Relaxed structures from a DFT study of an O vacancy near the interface of amorphous SiO2 on amorphous InGaZnO4 (model 2)

They can include metastable forms and reference structures, such as a clean host or a free molecule. Learned potentials proposed many of the starting structures, and made any amorphous part.

A periodic cell (Ga20In20O149Si35Zn20, charge +2), relaxed in r2SCAN:
244
Lattice="11 0 0 0 11 0 0 0 26.7144" pbc="T T T"
O 6.94 1.358 0.111
O 1.261 6.985 0.138
Zn 8.943 1.132 0.202
In 0.043 9.118 0.241
O 3.599 9.076 0.267
Zn 10.646 3.387 0.519
O 7.218 3.848 0.537
Zn 5.797 0.043 0.781
O 6.671 6.829 0.774
O 6.791 9.421 0.906
O 9.655 10.552 0.984
Ga 2.556 10.542 1.178
Zn 0.109 6.087 1.543
Zn 2.766 7.684 1.546
Zn 2.302 2.617 1.576
O 3.945 6.162 1.708
O 4.242 0.151 1.792
O 9.486 2.409 1.762
O 0.917 4.13 1.888
O 9.179 5.486 1.903
O 1.476 9.197 1.892
O 10.109 8.089 2.032
O 1.59 0.91 2.121
Zn 10.562 0.79 2.44
In 8.409 9.406 2.362
In 7.958 3.561 2.618
In 5.687 6.795 2.626
O 1.42 6.734 2.98
O 3.211 3.173 3.16
In 2.871 5.239 3.237
O 6.635 2.171 3.418
Ga 0.407 8.247 3.422
O 4.143 8.533 3.414
Ga 4.734 10.275 3.385
O 7.534 7.743 3.484
O 6.903 5.21 3.572
Ga 8.746 6.216 3.627
O 9.039 10.986 3.55
O 6.546 10.326 3.68
In 0.175 3.633 3.801
Zn 4.81 2.405 3.948
Zn 2.103 1.131 4.13
O 0.271 1.657 4.278
O 9.308 4.294 4.343
O 3.918 0.552 4.446
O 4.491 6.135 4.407
Ga 7.405 0.838 4.465
O 10.178 7.025 4.58
O 0.788 9.49 4.734
O 1.56 4.738 5.103
Zn 7.016 8.814 5.126
Zn 10.105 0.126 5.165
Ga 5.877 5.082 5.218
Ga 4.081 7.806 5.171
O 4.643 3.647 5.511
O 8.713 1.48 5.647
O 5.184 9.143 5.891
Ga 2.862 3.723 6.088
O 8.462 9.654 6.07
O 6.253 1 6.201
O 2.454 1.905 6.226
O 6.45 6.726 6.2
In 0.094 6.21 6.258
In 9.089 3.356 6.43
O 7.1 4.232 6.358
In 4.343 0.152 6.49
Ga 1.019 9.636 6.556
O 3.539 7.107 6.799
O 0.019 0.146 6.9
O 9.431 5.364 7.164
O 2.704 9.909 7.16
Zn 7.952 0.476 7.309
Ga 0.953 1.655 7.341
Zn 6.214 2.715 7.258
Ga 7.631 5.85 7.34
O 10.993 3.217 7.363
O 10.919 8.355 7.436
Zn 5.401 7.809 7.468
Ga 9.054 8.865 7.592
O 2.957 4.283 7.815
O 8.092 2.338 8.125
O 1.023 6.093 8.169
Ga 2.948 6.127 8.265
O 8.165 7.454 8.342
O 4.414 0.666 8.534
Zn 3.381 2.632 8.816
O 8.382 10.168 8.761
Zn 0.142 4.464 8.894
O 1.711 1.563 9.013
O 5.415 3.101 8.957
O 5.352 8.792 9.018
O 7.193 5.251 9.059
In 3.484 9.791 9.132
Ga 0.644 7.881 9.24
O 2.538 7.786 9.469
O 4.261 5.931 9.632
Ga 8.596 2.725 9.836
Ga 8.713 6.187 9.796
Ga 5.631 4.688 9.887
O 0.505 9.657 9.983
O 9.986 1.541 10.108
Zn 9.787 10.608 10.068
O 9.481 4.409 10.181
O 10.305 7.122 10.199
In 6.983 8.935 10.29
In 5.258 1.375 10.4
Ga 0.717 1.993 10.48
O 1.023 3.852 10.747
O 3.704 2.729 10.79
O 3.464 10.66 11.014
O 7.335 2.158 11.085
Ga 3.737 7.116 11.069
O 7.873 7.124 11.158
O 6.061 10.644 11.256
O 8.685 9.743 11.511
Ga 2.712 3.948 11.631
O 5.88 4.771 11.709
In 1.556 10.142 11.723
O 5.329 7.91 11.813
Zn 10.53 4.669 11.948
O 0.935 1.144 12.069
O 3.029 5.71 12.151
O 2.72 8.292 12.187
In 9.637 7.96 12.25
In 7.548 0.381 12.475
Zn 6.906 3.414 12.639
In 4.386 9.678 12.711
O 10.802 6.327 12.795
In 6.684 6.425 12.758
Zn 1.487 7.075 13.117
O 0.317 9.071 13.256
O 2.525 3.468 13.388
O 6.138 1.884 13.463
O 8.075 4.753 13.49
O 10.322 3.484 13.597
O 8.992 0.734 13.792
O 8.165 7.575 13.819
O 2.454 10.484 13.761
In 0.92 2.116 13.886
O 5.645 10.51 14.11
In 3.46 5.086 14.239
O 5.263 6.238 14.371
Si 1.143 9.862 14.455
Si 9.149 4.117 14.565
Si 5.598 1.015 14.734
O 0.17 0.085 14.941
O 2.171 6.532 15.017
Si 9.524 10.997 15.098
O 4.133 1.518 15.219
Si 8.167 8.117 15.347
O 8.969 9.507 15.286
O 8.267 3.037 15.388
O 4.024 8.253 15.594
O 1.627 2.469 15.719
O 9.82 5.033 15.742
Si 5.292 7.244 15.685
O 1.43 8.929 15.729
O 6.597 8.152 15.774
O 6.595 1.149 16.014
Si 2.517 7.778 16.023
Si 3.147 2.398 16.138
O 3.854 3.976 16.131
O 9.196 0.805 16.445
Si 7.981 1.863 16.459
O 8.871 7.263 16.503
O 5.077 6.212 16.916
Si 9.37 5.848 17.081
Si 4.639 4.735 17.399
O 2.531 7.503 17.599
O 3.152 1.922 17.668
O 5.902 3.863 17.808
O 8.188 5.083 17.878
O 7.984 2.425 17.967
O 10.513 6.157 18.184
O 0.751 0.75 18.478
Si 7.38 3.823 18.477
O 3.638 4.82 18.637
Si 2.036 1.737 18.818
Si 2.566 7.906 19.169
O 1.421 3.156 19.285
O 2.967 9.445 19.434
O 9.889 9.746 19.37
Si 10.877 0.029 19.654
Si 10.852 6.526 19.734
O 1.127 7.51 19.763
O 2.929 1.054 19.993
O 3.652 7.04 19.977
O 7.338 3.824 20.085
Si 3.803 5.451 20.13
O 9.93 1.101 20.448
O 0.136 5.124 20.517
O 9.716 7.393 20.523
Si 2.596 10.573 20.547
Si 1.28 3.982 20.666
O 5.263 5.246 20.721
Si 9.331 8.956 20.718
O 1 10.511 20.72
O 2.671 4.74 21.03
O 7.75 8.998 21.136
Si 6.501 4.437 21.326
O 1.015 2.874 21.821
Si 9.429 0.559 21.899
O 9.874 9.95 21.953
O 3.292 10.389 21.972
O 7.813 0.485 22.081
O 7.423 5.465 22.142
O 5.887 3.261 22.255
Si 7.314 9.95 22.403
O 5.729 9.799 22.537
O 10.073 1.521 23.025
Si 4.428 10.566 23.08
Si 0.501 2.267 23.208
O 4.856 1.092 23.386
O 9.636 4.92 23.418
Si 8.274 5.823 23.455
O 8.888 7.334 23.452
Si 5.303 2.62 23.592
O 7.939 9.655 23.899
O 1.426 1.195 24.036
O 3.949 3.359 24.179
O 0.533 3.479 24.282
O 0.92 6.033 24.42
Si 10.791 4.878 24.517
Si 8.956 8.551 24.513
O 3.879 9.914 24.459
O 6.437 2.79 24.755
O 7.442 5.548 24.789
O 3.137 7.377 25.006
O 10.394 9.002 25.025
O 5.594 8.287 25.484
Si 4.006 8.667 25.471
Si 1.21 1.208 25.648
Si 2.033 6.337 25.557
Si 3.458 3.49 25.702
O 8.235 7.998 25.929
O 2.753 4.911 25.977
O 10.188 4.887 26.062
O 10.765 1.737 26.168
O 2.361 2.337 26.252
O 1.558 10.774 26.302
Si 6.329 2.823 26.367
Si 6.749 8.168 26.579
O 4.73 3.111 26.687
In 8.221 5.61 26.657

A periodic cell (Ga20In20O149Si35Zn20, charge +1, net moment 1 μB), relaxed in r2SCAN:
244
Lattice="11 0 0 0 11 0 0 0 26.7144" pbc="T T T"
In -0.001 9.023 0.036
In 8.414 5.726 0.052
O 3.561 9.062 0.126
Zn 9.066 1.153 0.22
O 7.024 1.419 0.166
O 7.276 3.912 0.522
Zn 10.774 3.519 0.604
O 6.729 6.866 0.707
O 6.831 9.442 0.903
Zn 5.954 0.14 1.014
O 9.776 10.539 0.991
Ga 2.595 10.536 1.07
Zn 2.704 7.575 1.178
O 9.807 7.831 1.344
Zn 2.39 2.534 1.704
O 3.927 6.264 1.717
O 9.609 2.402 1.81
O 1.508 9.168 1.783
O 4.272 10.999 1.812
O 1.052 4.066 2.024
O 9.091 5.32 2.073
O 1.679 0.822 2.184
In 8.51 9.212 2.264
Zn 10.585 0.691 2.442
Zn 10.709 6.564 2.439
In 5.75 6.598 2.535
In 7.929 3.402 2.562
O 3.615 3.34 2.871
In 2.813 5.215 3.186
O 1.471 6.859 3.154
O 6.621 1.983 3.342
O 7.446 7.616 3.45
Ga 1.608 8.649 3.548
Ga 4.592 10.276 3.493
O 8.938 10.806 3.534
O 6.77 5.022 3.611
O 6.388 10.188 3.744
In 0.065 3.505 3.773
Ga 8.485 5.951 3.809
O 3.48 8.793 3.867
Zn 4.834 2.396 3.969
Zn 1.951 0.846 4.307
O 0.17 1.517 4.261
Ga 7.365 0.679 4.444
O 9.174 4.044 4.394
O 4.493 6.236 4.383
O 9.992 6.772 4.443
O 3.871 0.626 4.513
O 0.914 9.778 4.798
O 1.579 4.547 4.986
Zn 7.002 8.693 5.1
Zn 10.021 0.009 5.18
Ga 5.764 5.074 5.285
Ga 4.016 7.759 5.366
O 4.575 3.619 5.549
O 8.641 1.351 5.658
O 5.2 9.065 5.979
Ga 2.784 3.617 6.096
O 8.443 9.554 6.067
O 6.201 0.953 6.24
In 0.102 6.262 6.178
O 6.524 6.683 6.183
O 2.362 1.799 6.288
In 9.038 3.261 6.426
O 7.04 4.188 6.388
In 4.328 0.08 6.536
Ga 1.001 9.643 6.678
O 10.931 0.098 6.986
O 3.727 6.916 6.967
O 9.459 5.309 7.157
O 2.723 9.781 7.207
Zn 7.889 0.419 7.323
Zn 6.163 2.671 7.284
Ga 7.659 5.77 7.349
Ga 0.881 1.599 7.428
O 10.911 3.134 7.416
Zn 5.527 7.738 7.544
O 10.888 8.348 7.487
Ga 9.024 8.82 7.617
O 2.853 4.175 7.835
O 8.051 2.291 8.142
Ga 2.913 6.005 8.339
O 1.013 6.092 8.282
O 8.14 7.4 8.357
O 4.374 0.613 8.583
Zn 0.035 4.483 8.831
O 8.344 10.13 8.781
Zn 3.333 2.566 8.853
O 5.378 3.051 8.994
O 1.665 1.491 9.086
O 7.15 5.225 9.085
O 5.373 8.747 9.076
In 3.501 9.722 9.192
Ga 0.638 7.82 9.289
O 2.544 7.773 9.569
O 4.178 5.822 9.732
Ga 8.566 2.709 9.84
Ga 8.665 6.176 9.83
Ga 5.6 4.637 9.926
O 0.494 9.617 10.02
Zn 9.79 10.578 10.047
O 9.941 1.517 10.156
O 9.444 4.397 10.195
O 10.253 7.124 10.248
In 6.98 8.942 10.343
In 5.21 1.336 10.448
Ga 0.67 1.991 10.529
O 3.667 2.701 10.829
O 0.991 3.833 10.797
O 7.312 2.157 11.104
Ga 3.688 7.099 11.118
O 3.468 10.631 11.069
O 7.836 7.12 11.192
O 6.059 10.633 11.319
O 8.69 9.745 11.531
Ga 2.683 3.937 11.657
O 5.853 4.748 11.752
In 1.543 10.13 11.753
O 5.285 7.886 11.865
Zn 10.522 4.67 11.953
O 0.898 1.122 12.109
O 2.974 5.7 12.207
In 9.62 7.954 12.271
O 2.69 8.284 12.271
In 7.587 0.406 12.463
Zn 6.888 3.401 12.668
O 10.767 6.314 12.84
In 6.655 6.413 12.784
In 4.364 9.654 12.779
Zn 1.449 7.063 13.167
O 0.281 9.076 13.297
O 2.529 3.446 13.42
O 6.154 1.849 13.485
O 8.055 4.744 13.516
O 10.306 3.47 13.612
O 8.982 0.744 13.836
O 8.138 7.579 13.84
O 2.421 10.496 13.804
In 0.913 2.109 13.913
O 5.599 10.488 14.187
In 3.442 5.086 14.258
O 5.252 6.229 14.41
Si 1.114 9.862 14.49
Si 9.139 4.111 14.578
Si 5.589 1.004 14.761
O 0.15 0.083 14.999
Si 9.505 0 15.139
O 2.148 6.515 15.061
O 4.128 1.546 15.216
O 8.942 9.512 15.317
O 8.263 3.043 15.427
Si 8.145 8.121 15.366
O 4.002 8.249 15.603
O 1.621 2.49 15.745
O 9.822 5.038 15.739
Si 5.276 7.249 15.71
O 6.578 8.16 15.802
O 1.407 8.918 15.758
Si 2.499 7.771 16.047
O 6.573 1.163 16.052
Si 3.15 2.423 16.139
O 3.863 3.996 16.148
O 9.168 0.804 16.488
Si 7.961 1.872 16.495
O 8.855 7.261 16.515
O 5.07 6.234 16.955
Si 9.383 5.852 17.078
Si 4.639 4.752 17.424
O 2.534 7.502 17.622
O 3.173 1.95 17.668
O 5.911 3.898 17.84
O 8.221 5.085 17.899
O 7.966 2.435 18.005
O 10.553 6.168 18.15
O 0.75 0.781 18.404
Si 7.389 3.847 18.509
O 3.632 4.828 18.656
Si 2.022 1.769 18.784
Si 2.568 7.912 19.19
O 1.402 3.185 19.251
O 9.872 9.771 19.254
O 2.98 9.452 19.436
Si 10.857 0.05 19.56
Si 10.85 6.54 19.709
O 1.124 7.523 19.777
O 2.895 1.077 19.965
O 3.646 7.044 20.005
O 7.357 3.878 20.116
Si 3.792 5.453 20.153
O 9.926 1.13 20.355
O 9.682 7.417 20.432
O 0.116 5.137 20.498
Si 2.559 10.598 20.513
Si 1.257 3.988 20.649
Si 9.295 8.983 20.598
O 0.962 10.508 20.629
O 5.248 5.242 20.745
O 2.646 4.742 21.033
O 7.704 9.046 20.961
Si 6.496 4.452 21.363
Si 9.404 0.581 21.798
O 0.992 2.856 21.776
O 9.826 9.967 21.837
O 7.782 0.533 21.915
O 3.2 10.462 21.962
O 5.895 3.245 22.25
O 7.365 5.473 22.231
Si 7.252 10.003 22.221
O 5.661 9.868 22.311
O 10.056 1.502 22.951
Si 4.408 10.603 22.997
Si 0.48 2.252 23.172
O 4.87 1.102 23.365
O 9.643 4.966 23.393
O 8.851 7.384 23.362
Si 8.284 5.862 23.497
Si 5.328 2.62 23.603
O 7.844 9.703 23.715
O 1.406 1.204 24.021
O 3.983 3.368 24.183
O 0.507 3.468 24.228
O 0.964 6 24.281
Si 8.893 8.65 24.368
O 3.903 9.908 24.359
Si 10.804 4.881 24.485
O 6.485 2.776 24.747
O 3.245 7.337 24.817
O 10.327 9.176 24.82
O 7.566 5.61 24.896
Si 2.08 6.362 25.392
O 5.617 8.318 25.438
Si 4.035 8.657 25.351
Si 1.23 1.266 25.642
Si 3.495 3.516 25.713
O 8.209 8.151 25.794
O 2.778 4.95 25.926
O 10.261 4.898 26.038
O 10.816 1.833 26.198
O 2.41 2.35 26.251
O 1.55 10.806 26.264
Si 6.395 2.87 26.363
Si 6.775 8.226 26.529
O 1.323 7.14 26.6
O 4.793 3.158 26.665

A periodic cell (Ga20In20O149Si35Zn20, charge +1, net moment 1 μB), relaxed in r2SCAN:
244
Lattice="11 0 0 0 11 0 0 0 26.7144" pbc="T T T"
O 6.915 1.34 0.09
O 1.245 6.976 0.137
Zn 8.922 1.121 0.198
In 0.025 9.104 0.247
O 3.584 9.066 0.263
Zn 10.633 3.372 0.52
O 7.201 3.832 0.529
Zn 5.782 0.037 0.799
O 6.644 6.816 0.761
O 6.774 9.413 0.893
O 9.636 10.543 0.973
Ga 2.537 10.536 1.177
Zn 2.287 2.622 1.58
Zn 0.097 6.072 1.557
Zn 2.741 7.686 1.578
O 9.457 2.385 1.734
O 3.923 6.165 1.719
O 4.222 0.138 1.795
O 0.894 4.113 1.878
O 9.158 5.474 1.893
O 1.457 9.195 1.891
O 10.089 8.081 2.011
O 1.57 0.91 2.103
Zn 10.543 0.79 2.441
In 8.391 9.401 2.359
In 7.958 3.548 2.624
In 5.666 6.8 2.63
O 1.39 6.725 2.988
O 3.237 3.176 3.132
In 2.87 5.24 3.265
O 6.634 2.153 3.409
Ga 0.355 8.226 3.443
O 4.097 8.53 3.424
Ga 4.715 10.262 3.394
O 7.499 7.744 3.461
O 9.022 10.982 3.546
O 6.891 5.204 3.566
Ga 8.712 6.21 3.62
O 6.529 10.318 3.676
In 0.188 3.64 3.827
Zn 4.813 2.403 3.938
Zn 2.09 1.109 4.115
O 0.269 1.647 4.274
O 9.295 4.274 4.332
O 3.904 0.553 4.44
O 4.495 6.143 4.427
Ga 7.4 0.824 4.465
O 10.116 7.046 4.568
O 0.722 9.517 4.728
O 1.608 4.705 5.09
Zn 7.005 8.789 5.128
Zn 10.11 0.114 5.159
Ga 5.887 5.091 5.225
Ga 4.037 7.807 5.194
O 4.668 3.633 5.523
O 8.712 1.47 5.648
O 5.168 9.139 5.888
Ga 2.883 3.697 6.094
O 8.438 9.651 6.081
O 6.244 0.996 6.201
O 6.498 6.739 6.193
O 2.473 1.877 6.256
In 0.119 6.264 6.26
In 9.103 3.354 6.421
O 7.114 4.24 6.365
In 4.327 0.156 6.486
Ga 1.011 9.62 6.552
O 0.015 0.133 6.916
O 3.6 7.077 6.85
Zn 6.21 2.721 7.245
O 9.464 5.363 7.186
O 2.702 9.884 7.153
Zn 7.945 0.474 7.302
Ga 7.66 5.851 7.344
Ga 0.959 1.634 7.356
O 10.992 3.188 7.384
Zn 5.426 7.808 7.465
O 10.911 8.361 7.47
Ga 9.052 8.87 7.599
O 2.951 4.258 7.825
O 8.094 2.338 8.123
O 1.039 6.106 8.246
Ga 2.954 6.099 8.284
O 8.172 7.458 8.366
O 4.409 0.656 8.54
Zn 3.38 2.614 8.822
O 8.377 10.174 8.772
Zn 0.126 4.47 8.874
O 1.71 1.539 9.036
O 5.424 3.089 8.962
O 5.369 8.791 9.022
O 7.194 5.255 9.067
In 3.492 9.778 9.129
Ga 0.655 7.864 9.264
O 2.561 7.801 9.516
O 4.247 5.903 9.664
Ga 8.597 2.728 9.828
Ga 8.716 6.188 9.809
Ga 5.634 4.678 9.89
O 0.51 9.646 10.006
O 9.975 1.537 10.136
Zn 9.804 10.601 10.055
O 9.48 4.409 10.193
O 10.304 7.126 10.238
In 7.004 8.94 10.278
In 5.259 1.361 10.397
Ga 0.709 1.992 10.489
O 3.711 2.723 10.799
O 1.022 3.844 10.768
O 3.477 10.651 11.022
O 7.34 2.16 11.089
Ga 3.725 7.121 11.076
O 7.872 7.126 11.171
O 6.075 10.639 11.273
O 8.701 9.745 11.517
Ga 2.715 3.944 11.631
O 5.877 4.763 11.721
In 1.569 10.139 11.732
O 5.322 7.9 11.824
Zn 10.539 4.674 11.947
O 0.93 1.137 12.077
O 3.015 5.709 12.164
O 2.723 8.293 12.23
In 9.641 7.957 12.255
In 7.588 0.397 12.447
Zn 6.899 3.408 12.642
In 4.403 9.676 12.709
O 10.793 6.318 12.833
In 6.678 6.424 12.757
Zn 1.479 7.074 13.125
O 0.313 9.071 13.274
O 2.54 3.459 13.395
O 6.158 1.862 13.47
O 8.066 4.745 13.51
O 10.322 3.477 13.605
O 8.988 0.729 13.818
O 8.161 7.572 13.83
O 2.446 10.5 13.777
In 0.928 2.112 13.884
O 5.622 10.491 14.146
In 3.461 5.09 14.232
O 5.266 6.236 14.387
Si 1.142 9.864 14.466
Si 9.148 4.108 14.57
Si 5.602 1.002 14.739
O 0.168 0.08 14.968
O 2.171 6.523 15.034
Si 9.524 10.988 15.116
O 4.141 1.529 15.22
O 8.97 9.498 15.309
O 8.273 3.029 15.405
Si 8.165 8.111 15.356
O 4.025 8.246 15.619
O 1.627 2.468 15.723
Si 5.293 7.24 15.698
O 1.434 8.928 15.74
O 9.821 5.022 15.752
O 6.598 8.149 15.794
O 6.592 1.141 16.028
Si 2.515 7.771 16.031
Si 3.149 2.401 16.134
O 3.852 3.979 16.136
O 9.191 0.793 16.467
Si 7.978 1.853 16.468
O 8.867 7.252 16.513
O 5.086 6.209 16.934
Si 9.367 5.838 17.085
Si 4.636 4.733 17.403
O 2.521 7.49 17.608
O 3.153 1.918 17.665
O 5.894 3.857 17.822
O 8.186 5.073 17.887
O 7.976 2.416 17.978
O 10.51 6.147 18.19
O 0.746 0.743 18.472
Si 7.374 3.815 18.483
O 3.628 4.819 18.638
Si 2.032 1.731 18.809
Si 2.556 7.897 19.174
O 1.415 3.15 19.277
O 2.958 9.438 19.432
O 9.885 9.735 19.362
Si 10.869 0.021 19.645
Si 10.845 6.517 19.738
O 1.118 7.504 19.772
O 2.922 1.047 19.987
O 3.64 7.034 19.989
O 7.335 3.816 20.092
Si 3.796 5.444 20.131
O 9.919 1.093 20.434
O 0.133 5.114 20.519
O 9.707 7.385 20.522
Si 2.588 10.568 20.544
Si 1.276 3.969 20.664
O 5.259 5.241 20.712
Si 9.323 8.949 20.713
O 0.991 10.506 20.713
O 2.667 4.726 21.03
O 7.741 8.994 21.126
Si 6.493 4.431 21.328
O 1.009 2.852 21.807
Si 9.418 0.555 21.887
O 9.866 9.947 21.943
O 3.283 10.378 21.966
O 7.802 0.479 22.064
O 7.41 5.463 22.142
O 5.87 3.256 22.25
Si 7.304 9.945 22.396
O 5.719 9.795 22.525
O 10.06 1.52 23.009
Si 4.417 10.557 23.078
Si 0.493 2.257 23.202
O 4.843 1.086 23.369
O 9.629 4.922 23.403
O 8.868 7.335 23.443
Si 8.265 5.819 23.455
Si 5.286 2.613 23.589
O 7.932 9.655 23.887
O 1.413 1.184 24.024
O 3.931 3.35 24.168
O 0.527 3.479 24.259
O 0.906 6.028 24.417
Si 10.778 4.871 24.512
Si 8.94 8.546 24.513
O 3.867 9.905 24.452
O 6.423 2.784 24.745
O 7.436 5.539 24.786
O 3.118 7.373 24.996
O 10.379 8.994 25.02
O 5.577 8.277 25.471
Si 3.989 8.659 25.472
Si 1.196 1.198 25.641
Si 2.016 6.333 25.559
Si 3.44 3.481 25.695
O 8.212 7.993 25.917
O 2.744 4.907 25.964
O 10.166 4.866 26.046
O 10.748 1.731 26.141
O 2.344 2.33 26.236
O 1.548 10.764 26.289
Si 6.313 2.81 26.36
Si 6.727 8.158 26.574
O 4.715 3.101 26.671
In 8.204 5.596 26.664

A periodic cell (Ga20In20O149Si35Zn20), relaxed in r2SCAN:
244
Lattice="11 0 0 0 11 0 0 0 26.7144" pbc="T T T"
O 6.926 1.323 0.057
O 1.249 6.942 0.126
Zn 8.926 1.123 0.159
O 3.587 9.047 0.226
In 0.007 9.091 0.231
Zn 10.693 3.331 0.522
O 7.21 3.816 0.526
O 6.676 6.813 0.754
Zn 5.809 0.06 0.856
O 6.772 9.412 0.872
O 9.622 10.546 0.956
Ga 2.559 10.495 1.1
Zn 0.124 6.009 1.562
Zn 2.725 7.685 1.588
O 9.457 2.37 1.703
Zn 2.358 2.519 1.656
O 3.946 6.221 1.674
O 4.216 0.095 1.791
O 0.933 4.032 1.892
O 9.182 5.466 1.88
O 1.461 9.183 1.861
O 1.552 0.838 2.046
O 10.085 8.09 1.96
In 8.385 9.397 2.345
Zn 10.483 0.775 2.428
In 7.989 3.535 2.645
In 5.662 6.821 2.623
O 3.612 3.304 2.764
O 1.375 6.687 2.971
In 2.921 5.205 3.19
O 6.646 2.138 3.386
O 7.449 7.777 3.421
Ga 0.343 8.198 3.429
O 4.044 8.508 3.442
Ga 4.683 10.229 3.423
O 6.95 5.224 3.558
Ga 8.698 6.262 3.567
O 9.001 10.953 3.564
O 6.495 10.327 3.664
In 0.248 3.514 3.848
Zn 4.784 2.346 3.886
Zn 1.857 0.42 4.026
O 0.279 1.509 4.257
O 9.365 4.214 4.31
O 3.78 0.511 4.412
O 4.525 6.13 4.422
Ga 7.366 0.819 4.469
O 10.018 7.172 4.506
O 0.884 9.586 4.65
O 1.821 4.438 4.891
Zn 7.004 8.778 5.141
Zn 10.034 0.134 5.218
Ga 5.927 5.101 5.207
Ga 4.008 7.776 5.225
O 4.758 3.575 5.501
O 8.666 1.492 5.652
O 5.149 9.139 5.867
Ga 2.978 3.608 6.08
O 8.428 9.679 6.102
O 6.204 0.995 6.19
In 0.234 6.407 6.197
O 6.575 6.775 6.164
In 9.132 3.381 6.394
O 7.156 4.278 6.359
In 4.265 0.195 6.483
O 2.606 1.82 6.456
Ga 1.034 9.578 6.546
O 0.054 0.115 6.891
O 3.713 7.038 6.911
Zn 6.195 2.759 7.201
O 9.543 5.386 7.198
O 2.714 9.861 7.174
Zn 7.889 0.505 7.319
Ga 7.724 5.879 7.334
Ga 0.995 1.6 7.398
O 0.009 3.143 7.358
Zn 5.483 7.831 7.462
O 10.906 8.427 7.551
Ga 9.063 8.915 7.628
O 2.963 4.253 7.784
O 8.092 2.372 8.109
Ga 2.959 6.064 8.287
O 8.191 7.486 8.37
O 1.091 6.146 8.461
O 4.433 0.657 8.564
Zn 0.024 4.551 8.732
Zn 3.361 2.61 8.807
O 8.365 10.219 8.793
O 5.428 3.112 8.938
O 5.413 8.818 9.02
O 1.692 1.525 9.103
O 7.184 5.301 9.059
In 3.535 9.799 9.15
Ga 0.677 7.878 9.331
O 2.597 7.907 9.601
O 4.213 5.905 9.697
Ga 8.584 2.773 9.813
Ga 8.7 6.234 9.825
Ga 5.622 4.701 9.876
O 0.491 9.664 10.072
Zn 9.81 10.632 10.065
O 9.944 1.572 10.169
O 9.476 4.45 10.176
O 10.273 7.188 10.289
In 7.012 8.989 10.294
In 5.257 1.393 10.397
Ga 0.676 2.037 10.52
O 3.731 2.779 10.787
O 1.017 3.856 10.834
O 7.331 2.209 11.085
Ga 3.7 7.164 11.09
O 3.495 10.691 11.055
O 7.853 7.17 11.186
O 6.085 10.682 11.298
O 8.701 9.787 11.538
Ga 2.717 3.974 11.636
O 5.874 4.799 11.716
O 5.306 7.932 11.837
In 1.585 10.177 11.754
Zn 10.564 4.733 11.922
O 0.902 1.157 12.102
O 2.995 5.746 12.183
In 9.638 7.997 12.268
O 2.727 8.332 12.303
In 7.621 0.459 12.428
Zn 6.883 3.445 12.64
In 4.412 9.712 12.726
In 6.662 6.46 12.756
O 10.779 6.35 12.87
Zn 1.461 7.118 13.149
O 0.304 9.106 13.309
O 2.578 3.475 13.408
O 6.176 1.885 13.479
O 8.046 4.775 13.527
O 10.32 3.514 13.604
O 8.982 0.764 13.845
O 8.148 7.602 13.844
O 2.435 10.557 13.81
In 0.933 2.157 13.883
In 3.457 5.135 14.227
O 5.604 10.516 14.186
O 5.265 6.271 14.405
Si 1.138 9.904 14.49
Si 9.146 4.139 14.565
Si 5.604 1.033 14.745
O 0.162 0.111 15.007
Si 9.521 0.016 15.136
O 2.166 6.55 15.06
O 4.146 1.581 15.214
O 8.965 9.526 15.328
O 8.285 3.059 15.419
Si 8.159 8.14 15.366
O 4.023 8.278 15.645
O 1.622 2.513 15.73
Si 5.292 7.274 15.714
O 9.82 5.054 15.751
O 6.596 8.182 15.819
O 1.438 8.964 15.765
O 6.584 1.184 16.043
Si 2.512 7.801 16.047
Si 3.149 2.444 16.125
O 3.85 4.021 16.144
O 9.178 0.812 16.491
Si 7.977 1.884 16.475
O 8.863 7.282 16.526
O 5.088 6.246 16.955
Si 9.372 5.866 17.082
Si 4.638 4.766 17.408
O 2.518 7.506 17.625
O 3.16 1.943 17.653
O 5.902 3.894 17.82
O 8.201 5.104 17.904
O 7.978 2.446 17.987
O 10.529 6.171 18.177
O 0.752 0.76 18.454
Si 7.379 3.846 18.486
O 3.638 4.837 18.65
Si 2.035 1.751 18.789
Si 2.559 7.911 19.188
O 1.415 3.169 19.258
O 9.9 9.741 19.337
O 2.961 9.453 19.44
Si 10.871 0.037 19.623
Si 10.851 6.527 19.73
O 1.124 7.513 19.792
O 2.925 1.068 19.969
O 3.643 7.049 20.005
O 7.329 3.838 20.094
Si 3.794 5.457 20.145
O 9.906 1.101 20.404
O 0.125 5.12 20.507
O 9.705 7.393 20.502
Si 2.588 10.595 20.538
Si 1.269 3.975 20.652
O 5.249 5.25 20.743
Si 9.326 8.959 20.685
O 0.99 10.536 20.701
O 2.654 4.738 21.03
O 7.742 9.003 21.084
Si 6.487 4.431 21.34
O 1 2.845 21.779
Si 9.408 0.563 21.859
O 9.863 9.957 21.913
O 7.793 0.482 22.03
O 3.28 10.418 21.959
O 5.869 3.236 22.237
O 7.407 5.455 22.157
Si 7.3 9.945 22.361
O 5.714 9.786 22.475
O 10.049 1.527 22.98
Si 4.427 10.548 23.067
Si 0.49 2.248 23.178
O 4.879 1.063 23.389
O 9.637 4.921 23.401
O 8.87 7.337 23.422
Si 8.276 5.82 23.46
Si 5.301 2.602 23.591
O 7.928 9.654 23.848
O 1.405 1.163 23.985
O 3.936 3.327 24.154
O 0.537 3.466 24.232
O 0.916 6.007 24.41
O 3.874 9.858 24.415
Si 10.787 4.853 24.511
Si 8.939 8.552 24.491
O 6.452 2.794 24.727
O 7.455 5.547 24.795
O 3.135 7.33 24.981
O 10.378 9.01 24.989
Si 4.002 8.621 25.448
O 5.589 8.247 25.453
Si 1.201 1.172 25.609
Si 2.029 6.3 25.558
Si 3.441 3.439 25.688
O 8.219 8.01 25.894
O 10.181 4.826 26.042
O 2.744 4.867 25.954
O 10.752 1.71 26.103
O 2.353 2.279 26.206
O 1.544 10.725 26.231
Si 6.328 2.8 26.348
O 4.73 3.06 26.632
Si 6.738 8.151 26.562
In 8.221 5.572 26.675
